Relaxed structures from a DFT study of one added water molecule (whole or as two hydroxyls) in amorphous Ga-Zn oxide (Ga:Zn = 2:1)

They can include metastable forms and reference structures, such as a clean host or a free molecule. Learned potentials proposed many of the starting structures, and made any amorphous part.

A periodic cell (Ga48H2O97Zn24), relaxed in r2SCAN:
171
Lattice="12.7882 0 0 0 12.7882 0 0 0 12.7882" pbc="T T T"
O 12.467 1.543 0.143
O 8.48 10.601 0.094
Ga 5.744 3.482 0.234
O 8.899 6.334 0.158
Ga 2.361 7.675 0.194
O 6 5.34 0.312
O 1.022 6.433 0.604
Zn 7.126 6.967 0.635
Zn 5.155 9.095 0.608
O 7.175 2.412 0.667
O 11.157 11.916 0.654
O 3.56 0.746 0.848
Ga 0.042 12.714 0.968
Ga 11.917 3.135 1.141
O 4.097 7.474 1.108
Zn 2.025 4.694 1.233
O 10.931 9.044 1.242
O 1.594 9.031 1.286
Ga 4.44 11.927 1.318
O 8.052 0.048 1.533
Zn 12.605 8.151 1.615
O 5.801 10.673 1.618
Ga 7.576 11.04 1.645
Zn 9.989 0.297 1.661
Ga 9.621 5.837 1.744
O 0.796 3.429 1.918
O 10.888 4.556 1.908
O 10.509 2.097 1.988
O 4.987 3.309 1.955
Ga 7.023 1.404 2.242
Ga 3.95 1.823 2.301
O 7.477 7.845 2.342
O 8.286 4.731 2.454
Zn 9.353 8.778 2.475
O 5.396 0.595 2.674
Zn 6.422 4.476 2.688
O 2.64 5.665 2.793
Zn 2.589 9.575 2.832
O 3.302 11.477 2.763
O 0.445 12.629 2.772
Ga 9.502 3.364 2.859
Ga 4.056 6.815 2.861
O 9.998 7.049 3.079
O 8.428 10.344 3.119
O 5.548 5.971 3.442
O 0.171 7.39 3.432
O 7.887 2.374 3.546
O 10.284 12.425 3.508
O 3.924 8.497 3.622
O 2.756 2.012 3.655
Zn 0.92 3.01 3.776
Ga 1.909 12.05 3.819
Ga 6.916 7.164 3.927
Ga 11.918 0.055 4.113
Ga 1.386 6.116 4.056
O 1.37 10.292 4.147
Ga 11.334 7.373 4.28
Ga 8.926 11.562 4.402
Zn 5.533 12.419 4.372
O 12.336 1.795 4.507
O 7.478 12.725 4.588
O 9.88 3.64 4.723
O 0.441 4.696 4.75
O 11.003 9.164 4.67
O 7.751 5.996 5.122
Ga 12.684 9.93 5.115
Ga 8.176 1.529 5.198
Ga 4.597 9.014 5.234
O 5.181 10.785 5.274
O 2.602 6.605 5.352
O 6.08 7.942 5.407
O 1.996 0.138 5.469
Ga 3.124 1.652 5.458
Ga 9.349 5.259 5.472
O 4.877 1.088 5.631
Ga 11.051 2.434 5.605
O 10.988 6.156 5.615
O 12.312 11.731 5.56
O 9.81 1.112 5.969
O 9.315 11.139 6.119
Zn 3.106 4.976 6.243
O 2.612 3.128 6.364
Ga 12.406 5.095 6.426
O 0.168 8.671 6.428
Zn 10.139 9.42 6.438
Zn 6.326 6.262 6.534
O 7.394 2.403 6.679
O 3.541 8.974 6.78
O 11.791 3.392 6.944
Zn 1.91 7.539 6.926
Ga 5.544 11.133 7.033
Ga 0.794 12.65 6.992
Ga 5.902 1.353 7.144
O 4.875 5.134 7.136
Ga 10.363 12.326 7.224
O 9.038 5.008 7.303
O 1.23 5.516 7.38
O 9.265 8.003 7.438
O 11.94 0.684 7.466
O 6.636 12.485 7.553
O 6.195 9.63 7.828
O 1.11 11.019 7.841
O 3.923 11.604 7.826
O 11.057 10.585 7.914
Ga 8.412 3.405 7.971
Ga 2.743 10.143 8.048
O 1.947 0.95 8.132
Ga 12.676 9.512 8.08
Zn 2.041 2.904 8.221
O 11.616 5.832 8.211
Ga 7.704 8.655 8.207
Ga 9.918 6.426 8.279
Zn 4.886 8.232 8.281
O 6.669 7.115 8.375
Ga 11.751 2.258 8.548
O 4.808 1.69 8.575
O 1.507 8.636 8.641
O 3.487 6.964 8.734
Ga 3.535 0.34 8.814
O 9.841 2.542 8.793
O 9.407 12.477 8.838
Ga 4.332 5.332 8.884
Ga 0.402 5.288 9.02
O 7.188 3.812 9.224
Zn 7.467 11.896 9.245
O 0.326 3.431 9.311
O 11.52 8.62 9.324
O 3.133 4.028 9.415
O 8.372 9.918 9.458
Ga 10.276 10.021 9.62
Zn 7.18 5.695 9.727
O 3.724 9.559 9.663
Ga 9.23 1.191 9.907
Zn 6.086 2.404 9.94
O 9.047 6.335 9.925
Ga 2.562 7.958 10.058
O 7.378 0.965 10.22
O 11.938 1.326 10.202
O 5.365 5.498 10.417
O 0.935 6.252 10.45
O 3.667 12.467 10.531
Zn 12.562 8.145 10.786
Ga 4.452 10.797 10.824
O 6.325 10.934 10.803
Ga 3.302 3.428 11.14
O 11.018 10.887 11.063
Ga 0.174 2.442 11.237
O 2.002 2.169 11.281
O 9.461 8.834 11.438
Ga 7.677 9.621 11.435
O 4.983 2.687 11.537
Ga 9.732 7.033 11.495
O 3.504 7.353 11.536
O 1.436 8.76 11.467
Zn 11.242 12.778 11.465
O 9.608 1.013 11.682
H 6.147 12.042 11.763
O 11.502 6.932 11.898
Zn 2.568 0.477 11.979
H 5.361 0.653 12.027
Ga 0.049 5.695 12.012
Ga 4.603 5.997 12.053
O 12.338 3.966 12.151
O 6.518 8.373 12.179
Zn 7.82 0.958 12.301
O 3.278 4.676 12.5
Zn 1.831 10.323 12.549
O 1.175 12.041 12.516
O 5.921 12.775 12.469
O 3.872 10.561 12.617
Ga 10.377 10.221 12.711

A periodic cell (Ga48H2O97Zn24), relaxed in HSE06:
171
Lattice="12.7882 0 0 0 12.7882 0 0 0 12.7882" pbc="T T T"
O 12.464 1.535 0.143
O 8.477 10.599 0.102
Ga 5.739 3.49 0.241
O 8.896 6.336 0.16
Ga 2.355 7.662 0.194
O 5.983 5.345 0.292
O 1.028 6.413 0.587
Zn 7.118 6.964 0.629
Zn 5.152 9.101 0.595
O 7.168 2.421 0.67
O 11.158 11.921 0.66
O 3.581 0.74 0.849
Ga 0.041 12.71 0.972
Ga 11.907 3.128 1.136
O 4.074 7.507 1.124
Zn 2.019 4.702 1.24
O 10.924 9.062 1.241
O 1.586 9.023 1.281
Ga 4.429 11.916 1.327
O 8.052 0.054 1.535
Zn 12.598 8.183 1.634
O 5.8 10.683 1.613
Ga 7.572 11.052 1.645
Zn 9.989 0.293 1.679
Ga 9.606 5.832 1.744
O 0.78 3.431 1.91
O 10.866 4.547 1.893
O 10.503 2.099 1.988
O 4.999 3.295 1.962
Ga 7.02 1.406 2.236
Ga 3.962 1.812 2.306
O 7.477 7.835 2.346
O 8.279 4.724 2.456
Zn 9.34 8.778 2.462
O 5.402 0.594 2.682
Zn 6.42 4.45 2.737
O 2.637 5.676 2.799
Zn 2.585 9.566 2.832
O 3.287 11.473 2.759
O 0.443 12.63 2.775
Ga 9.5 3.366 2.853
Ga 4.053 6.822 2.858
O 10.003 7.051 3.063
O 8.427 10.354 3.114
O 5.544 5.973 3.431
O 0.159 7.382 3.434
O 7.876 2.374 3.545
O 10.292 12.421 3.519
O 2.767 2.021 3.65
O 3.907 8.489 3.644
Zn 0.911 3.01 3.766
Ga 1.897 12.036 3.82
Ga 6.913 7.155 3.924
Ga 11.924 0.052 4.12
Ga 1.381 6.121 4.058
O 1.352 10.285 4.131
Ga 11.323 7.365 4.274
Ga 8.932 11.561 4.403
Zn 5.551 12.425 4.387
O 12.33 1.793 4.506
O 7.492 12.727 4.595
O 9.872 3.636 4.717
O 0.444 4.699 4.749
O 11.017 9.148 4.692
O 7.751 5.988 5.114
Ga 12.687 9.926 5.126
Ga 8.181 1.533 5.194
Ga 4.606 9.015 5.236
O 5.187 10.783 5.28
Ga 3.123 1.651 5.448
O 2.58 6.603 5.363
O 6.081 7.937 5.397
O 1.996 0.139 5.458
Ga 9.346 5.25 5.471
O 4.872 1.089 5.634
Ga 11.048 2.436 5.598
O 10.984 6.142 5.601
O 12.331 11.729 5.557
O 9.811 1.119 5.966
O 9.335 11.143 6.114
Zn 3.108 4.973 6.23
O 2.619 3.125 6.356
Ga 12.403 5.089 6.42
Zn 6.33 6.263 6.532
O 0.183 8.694 6.452
Zn 10.149 9.422 6.454
O 7.394 2.395 6.676
O 3.558 8.978 6.787
O 11.784 3.39 6.936
Zn 1.904 7.54 6.941
Ga 5.545 11.123 7.038
Ga 0.8 12.651 6.991
Ga 5.903 1.345 7.139
O 4.865 5.148 7.136
Ga 10.363 12.327 7.231
O 9.028 5.002 7.297
O 1.21 5.514 7.386
O 11.943 0.681 7.462
O 9.269 8.001 7.451
O 6.628 12.479 7.55
O 6.212 9.628 7.822
O 1.124 11.03 7.849
O 3.93 11.6 7.831
O 11.059 10.592 7.923
Ga 8.41 3.398 7.964
Ga 2.752 10.143 8.048
O 1.959 0.949 8.121
Ga 12.692 9.536 8.095
Zn 2.04 2.905 8.211
O 11.599 5.828 8.204
Ga 7.713 8.655 8.217
Ga 9.904 6.414 8.279
Zn 4.898 8.232 8.277
O 6.677 7.118 8.371
Ga 11.747 2.253 8.543
O 4.816 1.677 8.571
O 3.491 6.973 8.747
O 1.527 8.655 8.655
Ga 3.539 0.337 8.809
O 9.84 2.542 8.783
O 9.404 12.491 8.833
Ga 4.316 5.334 8.877
Ga 0.374 5.275 9.015
O 7.196 3.807 9.218
Zn 7.473 11.907 9.242
O 0.319 3.422 9.297
O 11.55 8.654 9.338
O 3.139 4.017 9.415
O 8.384 9.911 9.464
Ga 10.285 10.023 9.629
Zn 7.182 5.688 9.717
O 3.745 9.572 9.669
Ga 9.23 1.201 9.901
Zn 6.082 2.408 9.939
O 9.05 6.337 9.929
Ga 2.603 7.995 10.067
O 7.386 0.977 10.214
O 11.936 1.328 10.197
O 5.362 5.493 10.395
O 0.895 6.223 10.452
O 3.668 12.471 10.526
Zn 12.591 8.089 10.766
Ga 4.468 10.816 10.825
O 6.336 10.938 10.797
Ga 3.297 3.417 11.139
O 10.992 10.905 11.072
Ga 0.167 2.434 11.238
O 1.993 2.169 11.288
O 9.459 8.836 11.445
Ga 7.682 9.628 11.439
Zn 11.231 0.004 11.476
O 4.985 2.7 11.541
Ga 9.73 7.037 11.501
O 3.508 7.338 11.544
O 1.455 8.747 11.466
O 9.607 1.039 11.671
H 6.162 12.061 11.757
O 11.495 6.926 11.901
Zn 2.568 0.474 11.984
H 5.372 0.657 12.027
Ga 0.027 5.679 12.019
Ga 4.595 5.969 12.021
O 12.321 3.952 12.149
O 6.524 8.384 12.181
Zn 7.825 0.986 12.295
O 3.279 4.661 12.496
Zn 1.837 10.314 12.547
O 1.185 12.035 12.538
O 5.941 12.784 12.455
O 3.878 10.572 12.61
Ga 10.37 10.232 12.713

A periodic cell (Ga48H2O97Zn24), relaxed in r2SCAN:
171
Lattice="12.7882 0 0 0 12.7882 0 0 0 12.7882" pbc="T T T"
Ga 6.09 3.459 0.014
O 8.882 6.284 0.118
O 12.408 1.554 0.157
Ga 2.331 7.682 0.176
O 8.485 10.466 0.185
O 5.934 5.397 0.387
Zn 5.072 9.074 0.525
O 7.064 1.99 0.596
O 0.965 6.461 0.607
Zn 7.095 7 0.606
O 11.15 11.909 0.622
O 3.665 0.68 0.775
Ga 0.035 12.711 0.939
Ga 11.861 3.166 1.081
O 4.021 7.503 1.138
Zn 2.004 4.699 1.226
O 10.924 9.011 1.239
O 1.551 9.056 1.25
Ga 4.359 11.854 1.38
O 10.087 2.153 1.52
Zn 9.906 0.189 1.632
Zn 12.594 8.096 1.569
O 5.75 10.63 1.571
O 5.032 3.279 1.725
Ga 7.538 10.874 1.715
Ga 9.553 5.806 1.755
O 8.048 12.603 1.833
O 0.721 3.465 1.881
O 10.811 4.49 1.953
Ga 6.999 1.224 2.232
Ga 4.012 1.845 2.187
O 8.169 4.676 2.332
O 7.503 7.787 2.328
Zn 6.239 4.588 2.456
Zn 9.383 8.739 2.491
O 5.335 0.53 2.694
Ga 9.358 3.322 2.829
O 2.621 5.633 2.799
Zn 2.502 9.524 2.835
O 3.227 11.421 2.768
O 0.415 12.599 2.751
Ga 4.005 6.828 2.874
O 9.993 6.985 3.085
O 8.38 10.198 3.225
O 0.169 7.369 3.411
O 2.782 2.049 3.547
O 7.894 2.248 3.505
O 5.497 5.993 3.46
O 10.258 12.436 3.494
O 3.858 8.495 3.643
Zn 0.921 3.006 3.726
Ga 1.863 12.026 3.822
Ga 6.896 7.155 3.919
Ga 11.898 0.03 4.103
Ga 1.368 6.095 4.058
O 1.342 10.276 4.176
O 12.218 1.828 4.332
Ga 11.344 7.346 4.269
Ga 8.893 11.531 4.375
Zn 5.504 12.397 4.382
O 9.834 3.632 4.659
O 0.432 4.665 4.742
O 11 9.132 4.658
O 7.437 12.649 4.688
O 7.744 5.992 5.101
Ga 12.657 9.915 5.134
Ga 8.171 1.465 5.176
Ga 4.571 8.99 5.235
O 5.151 10.755 5.251
O 1.939 0.199 5.419
Ga 3.12 1.682 5.358
Ga 9.348 5.263 5.428
O 2.57 6.608 5.352
O 6.064 7.931 5.401
Ga 11.021 2.445 5.546
O 4.847 1.082 5.588
O 10.999 6.128 5.599
O 12.294 11.732 5.555
O 9.816 1.105 5.949
O 9.35 11.122 6.089
Zn 3.09 4.974 6.229
O 2.59 3.124 6.307
Ga 12.408 5.069 6.425
O 0.154 8.658 6.445
Zn 10.134 9.398 6.436
Zn 6.313 6.235 6.52
O 7.382 2.366 6.619
O 3.542 8.964 6.793
O 11.781 3.355 6.907
Zn 1.915 7.537 6.949
Ga 5.529 11.115 6.998
Ga 0.792 12.662 6.989
Ga 5.881 1.341 7.091
O 4.832 5.156 7.129
Ga 10.362 12.304 7.202
O 9.066 4.976 7.253
O 1.234 5.491 7.381
O 9.276 7.949 7.394
O 11.925 0.666 7.467
O 6.594 12.476 7.547
O 6.219 9.631 7.805
O 1.111 11.025 7.814
O 3.901 11.62 7.756
Ga 8.383 3.391 7.886
O 11.055 10.576 7.927
Ga 2.751 10.159 8.046
O 1.923 0.954 8.131
Ga 12.684 9.521 8.084
Zn 2.066 2.903 8.183
O 11.621 5.788 8.198
Ga 9.921 6.383 8.249
Ga 7.712 8.602 8.165
Zn 4.911 8.234 8.271
O 6.668 7.083 8.358
O 4.756 1.72 8.482
Ga 11.722 2.243 8.531
O 1.526 8.664 8.657
Ga 3.532 0.343 8.764
O 9.786 2.533 8.772
O 3.493 6.995 8.752
O 9.325 12.479 8.777
Ga 4.319 5.351 8.887
O 7.056 3.836 9
Ga 0.408 5.253 9.019
Zn 7.461 11.709 9.138
O 0.309 3.398 9.297
O 11.538 8.587 9.309
O 3.108 4.04 9.403
O 8.407 9.864 9.372
Ga 10.278 9.951 9.623
Zn 7.187 5.627 9.746
O 3.77 9.63 9.664
Ga 9.159 1.163 9.844
Zn 5.94 2.543 9.84
O 9.052 6.294 9.899
O 7.243 0.992 10.105
Ga 2.648 8.059 10.069
O 11.914 1.316 10.198
O 5.357 5.52 10.421
O 0.9 6.214 10.46
O 3.702 12.494 10.477
Zn 12.609 8.07 10.734
O 6.416 10.93 10.746
Ga 4.568 10.886 10.824
H 7.16 0.754 11.043
O 10.964 10.88 11.056
Ga 0.162 2.431 11.217
Ga 3.275 3.464 11.154
O 1.984 2.191 11.333
O 1.444 8.765 11.446
O 9.435 8.821 11.39
Zn 11.192 12.77 11.439
O 4.979 2.815 11.464
Ga 9.727 7.027 11.459
Ga 7.653 9.638 11.455
O 9.522 0.981 11.594
O 3.542 7.407 11.554
Zn 2.643 0.482 11.935
O 7.851 3.881 11.886
O 11.485 6.935 11.894
Ga 0.02 5.68 12.014
O 12.245 3.961 12.111
Ga 4.567 5.973 12.059
H 8.183 4.729 12.233
O 6.489 8.377 12.159
O 3.136 4.773 12.436
Zn 1.826 10.346 12.508
O 1.196 12.081 12.495
O 3.87 10.597 12.576
Zn 8.848 2.366 12.682
Ga 10.365 10.189 12.711

A periodic cell (Ga48H2O97Zn24), relaxed in HSE06:
171
Lattice="12.7882 0 0 0 12.7882 0 0 0 12.7882" pbc="T T T"
Ga 6.087 3.457 0.017
O 8.879 6.283 0.12
O 12.407 1.555 0.159
Ga 2.325 7.677 0.176
O 8.481 10.472 0.193
O 5.916 5.397 0.385
Zn 5.068 9.084 0.524
O 7.06 1.989 0.596
O 0.96 6.456 0.592
Zn 7.09 6.995 0.607
O 11.151 11.917 0.621
O 3.676 0.681 0.78
Ga 0.034 12.713 0.94
Ga 11.856 3.167 1.077
Zn 1.992 4.716 1.23
O 3.999 7.536 1.154
O 10.923 9.026 1.23
O 1.547 9.054 1.246
Ga 4.358 11.856 1.385
O 10.084 2.157 1.518
Zn 9.909 0.192 1.645
Zn 12.594 8.117 1.582
O 5.751 10.644 1.569
O 5.045 3.267 1.732
Ga 7.537 10.886 1.718
Ga 9.542 5.803 1.757
O 8.049 12.609 1.835
O 0.709 3.471 1.876
O 10.794 4.484 1.94
Ga 6.999 1.227 2.229
Ga 4.021 1.839 2.193
O 8.165 4.675 2.338
O 7.508 7.776 2.335
Zn 6.23 4.588 2.466
Zn 9.377 8.739 2.476
O 5.342 0.532 2.699
Ga 9.354 3.322 2.825
O 2.615 5.65 2.802
Zn 2.504 9.527 2.832
O 3.218 11.427 2.764
O 0.413 12.609 2.751
Ga 3.998 6.841 2.874
O 10.004 6.99 3.066
O 8.387 10.207 3.218
O 0.16 7.362 3.415
O 2.793 2.059 3.546
O 7.898 2.243 3.504
O 5.49 6.005 3.452
O 10.267 12.434 3.5
Zn 0.912 3.008 3.719
O 3.839 8.491 3.666
Ga 1.853 12.021 3.819
Ga 6.895 7.148 3.92
Ga 11.903 0.031 4.107
Ga 1.365 6.1 4.064
O 1.32 10.278 4.152
O 12.218 1.825 4.339
Ga 11.336 7.338 4.266
Ga 8.902 11.53 4.374
Zn 5.519 12.4 4.392
O 9.832 3.629 4.652
O 0.437 4.669 4.743
O 11.014 9.117 4.678
O 7.451 12.649 4.689
O 7.747 5.989 5.099
Ga 12.661 9.913 5.138
Ga 8.177 1.464 5.172
Ga 4.577 8.991 5.239
O 5.153 10.753 5.256
O 1.942 0.198 5.41
Ga 3.122 1.68 5.352
Ga 9.344 5.252 5.429
O 2.555 6.603 5.364
O 6.064 7.928 5.393
Ga 11.019 2.446 5.541
O 12.311 11.732 5.549
O 4.844 1.08 5.591
O 10.994 6.114 5.586
O 9.819 1.109 5.944
O 9.369 11.125 6.081
Zn 3.096 4.969 6.222
O 2.599 3.119 6.302
Ga 12.404 5.062 6.42
Zn 10.142 9.398 6.447
Zn 6.313 6.239 6.52
O 0.175 8.681 6.459
O 7.383 2.354 6.617
O 3.557 8.968 6.802
O 11.773 3.354 6.901
Zn 1.914 7.54 6.959
Ga 5.526 11.104 7.002
Ga 0.8 12.663 6.987
Ga 5.883 1.329 7.087
O 4.826 5.166 7.136
O 9.056 4.966 7.249
Ga 10.367 12.304 7.2
O 1.214 5.489 7.385
O 9.277 7.944 7.399
O 11.931 0.664 7.462
O 6.589 12.465 7.539
O 6.233 9.63 7.802
O 1.125 11.034 7.822
O 3.907 11.613 7.765
Ga 8.381 3.38 7.881
O 11.063 10.583 7.923
O 1.935 0.951 8.122
Ga 12.7 9.542 8.092
Ga 2.758 10.155 8.051
Zn 2.064 2.902 8.176
O 11.603 5.787 8.192
Ga 9.906 6.371 8.248
Ga 7.72 8.6 8.17
Zn 4.92 8.238 8.278
O 6.672 7.088 8.356
O 4.768 1.702 8.48
Ga 11.72 2.236 8.528
O 1.542 8.68 8.669
Ga 3.536 0.337 8.763
O 9.784 2.522 8.759
O 3.495 7.002 8.765
O 9.33 12.479 8.77
Ga 4.305 5.354 8.887
O 7.067 3.818 9.006
Ga 0.381 5.244 9.013
Zn 7.471 11.697 9.124
O 0.301 3.392 9.286
O 11.562 8.626 9.319
O 3.115 4.03 9.403
O 8.424 9.86 9.364
Ga 10.286 9.968 9.617
Zn 7.184 5.617 9.734
O 3.786 9.635 9.672
Ga 9.157 1.16 9.832
Zn 5.94 2.527 9.843
O 9.049 6.298 9.9
O 7.248 0.98 10.101
Ga 2.671 8.077 10.079
O 11.915 1.318 10.195
O 5.351 5.519 10.409
O 0.87 6.194 10.456
O 3.704 12.494 10.475
Zn 12.624 8.047 10.724
O 6.423 10.922 10.743
Ga 4.579 10.896 10.826
H 7.172 0.737 11.033
O 10.941 10.89 11.06
Ga 0.159 2.426 11.219
Ga 3.269 3.458 11.152
O 1.979 2.19 11.333
O 1.457 8.758 11.447
O 9.417 8.822 11.4
Zn 11.184 12.778 11.444
O 4.978 2.827 11.464
Ga 9.717 7.033 11.46
Ga 7.651 9.641 11.47
O 9.522 0.999 11.577
O 3.54 7.391 11.564
Zn 2.645 0.482 11.941
O 7.844 3.89 11.907
O 11.474 6.932 11.881
Ga 0 5.677 12.011
Ga 4.56 5.952 12.041
O 12.242 3.955 12.109
O 6.49 8.385 12.173
H 8.177 4.735 12.252
O 3.134 4.761 12.435
Zn 1.832 10.345 12.509
O 1.2 12.081 12.509
O 3.877 10.609 12.573
Zn 8.841 2.365 12.679
Ga 10.356 10.198 12.71

A periodic cell (Ga48O96Zn24), relaxed in r2SCAN:
168
Lattice="12.7882 0 0 0 12.7882 0 0 0 12.7882" pbc="T T T"
Zn 8.704 1.819 0.003
O 8.462 10.664 0.03
O 12.422 1.602 0.14
O 8.933 6.19 0.124
Ga 5.67 3.488 0.19
Ga 2.326 7.701 0.193
O 5.984 5.341 0.336
O 0.986 6.452 0.579
Zn 7.186 6.934 0.622
Zn 5.133 9.082 0.578
O 11.156 11.938 0.58
O 7.142 2.503 0.743
O 3.662 0.697 0.786
Ga 0.029 12.755 0.924
Ga 11.903 3.205 1.058
O 4.082 7.452 1.082
Zn 2.007 4.707 1.186
O 10.939 9.085 1.215
O 1.567 9.056 1.271
Ga 4.301 11.829 1.327
O 8.02 0.097 1.521
O 5.777 10.726 1.514
Ga 7.549 11.103 1.549
O 10.095 2.141 1.558
Zn 12.581 8.159 1.614
Zn 9.979 0.179 1.681
Ga 9.634 5.795 1.749
O 4.92 3.3 1.906
O 0.774 3.442 1.873
O 10.88 4.473 2.003
Ga 6.971 1.385 2.279
Ga 3.938 1.79 2.271
O 7.513 7.801 2.344
Zn 9.354 8.781 2.445
O 8.267 4.75 2.478
Zn 6.379 4.508 2.561
O 5.361 0.598 2.713
O 0.418 12.632 2.735
O 2.627 5.655 2.758
Ga 4.045 6.799 2.841
O 3.246 11.444 2.788
Ga 9.42 3.331 2.857
Zn 2.51 9.531 2.865
O 10.073 7.058 2.988
O 8.415 10.373 3.011
O 5.535 5.959 3.424
O 0.186 7.389 3.423
O 10.244 12.475 3.505
O 2.723 1.961 3.616
O 7.852 2.364 3.566
O 3.894 8.482 3.596
Zn 0.91 3.017 3.732
Ga 1.858 12.048 3.819
Ga 6.918 7.125 3.921
Ga 1.395 6.104 4.04
Ga 11.906 0.053 4.081
O 1.3 10.302 4.139
O 12.218 1.84 4.346
Ga 11.344 7.343 4.265
Ga 8.866 11.548 4.343
Zn 5.502 12.404 4.393
O 10.963 9.132 4.624
O 7.447 12.727 4.553
O 9.841 3.586 4.716
O 0.437 4.687 4.717
O 7.754 5.994 5.142
Ga 12.621 9.919 5.11
Ga 8.158 1.509 5.211
Ga 4.563 8.963 5.226
O 5.149 10.736 5.227
O 2.632 6.581 5.319
Ga 3.124 1.643 5.433
O 6.063 7.918 5.383
O 1.947 0.153 5.454
Ga 9.326 5.207 5.486
O 12.24 11.734 5.519
O 4.859 1.061 5.649
Ga 11.043 2.413 5.603
O 10.968 6.112 5.577
O 9.811 1.07 5.95
O 9.265 11.109 6.043
Zn 3.129 4.961 6.235
O 2.594 3.119 6.325
Ga 12.402 5.081 6.395
O 0.161 8.612 6.362
Zn 10.047 9.367 6.364
Zn 6.316 6.282 6.551
O 7.39 2.361 6.699
O 3.523 8.954 6.776
O 11.797 3.378 6.923
Zn 1.93 7.523 6.889
Ga 5.502 11.065 6.989
Ga 0.828 12.64 7.015
O 4.881 5.128 7.144
Ga 10.437 12.285 7.061
Ga 5.917 1.281 7.17
O 9.048 4.95 7.318
O 1.227 5.5 7.334
O 11.977 0.698 7.391
O 9.219 7.955 7.391
O 6.636 12.388 7.473
O 11.112 10.552 7.676
O 6.173 9.594 7.831
O 1.092 10.981 7.803
O 3.897 11.575 7.791
Ga 8.401 3.356 8.009
Ga 12.654 9.438 8.02
O 1.956 0.941 8.136
Ga 2.721 10.11 8.071
Zn 2.054 2.893 8.193
O 11.622 5.857 8.186
Ga 7.696 8.629 8.228
Ga 9.906 6.411 8.266
O 6.649 7.098 8.404
Zn 4.851 8.251 8.385
Ga 11.761 2.219 8.538
O 4.795 1.66 8.562
O 1.465 8.596 8.604
O 9.841 2.403 8.717
O 3.452 6.952 8.731
Ga 3.546 0.306 8.796
O 9.644 12.262 8.832
Ga 4.331 5.345 8.887
Ga 0.412 5.295 8.978
O 0.314 3.438 9.294
O 7.213 3.765 9.297
O 11.417 8.754 9.288
Zn 7.242 11.755 9.273
O 3.128 4.026 9.376
O 8.385 9.908 9.437
Ga 10.248 10.347 9.4
Zn 7.16 5.66 9.732
O 3.659 9.544 9.678
O 7.345 0.854 9.833
Ga 9.145 1.016 9.756
O 9.035 6.308 9.906
Zn 6.097 2.297 9.975
Ga 2.402 7.844 10.052
O 12.075 1.272 10.167
O 5.339 5.541 10.44
O 1.053 6.216 10.393
O 3.645 12.43 10.505
Ga 4.451 10.783 10.831
O 6.283 10.789 10.758
Zn 12.332 8.517 10.881
O 11.043 10.832 11.025
Ga 3.301 3.479 11.11
Ga 0.189 2.485 11.203
O 2.008 2.224 11.34
Ga 7.631 9.601 11.44
Zn 11.295 12.75 11.384
O 9.675 1.045 11.486
O 4.971 2.734 11.484
Ga 9.711 7.003 11.475
O 3.448 7.405 11.529
O 1.323 8.777 11.453
O 9.355 8.771 11.565
O 11.506 6.991 11.786
Zn 2.629 0.508 11.93
Ga 0.07 5.784 11.914
O 12.324 4.039 12.096
Ga 4.591 6.072 12.081
O 6.499 8.321 12.216
O 3.282 4.716 12.483
Zn 1.778 10.341 12.499
O 1.198 12.097 12.504
O 3.814 10.545 12.622
Ga 10.31 10.189 12.652
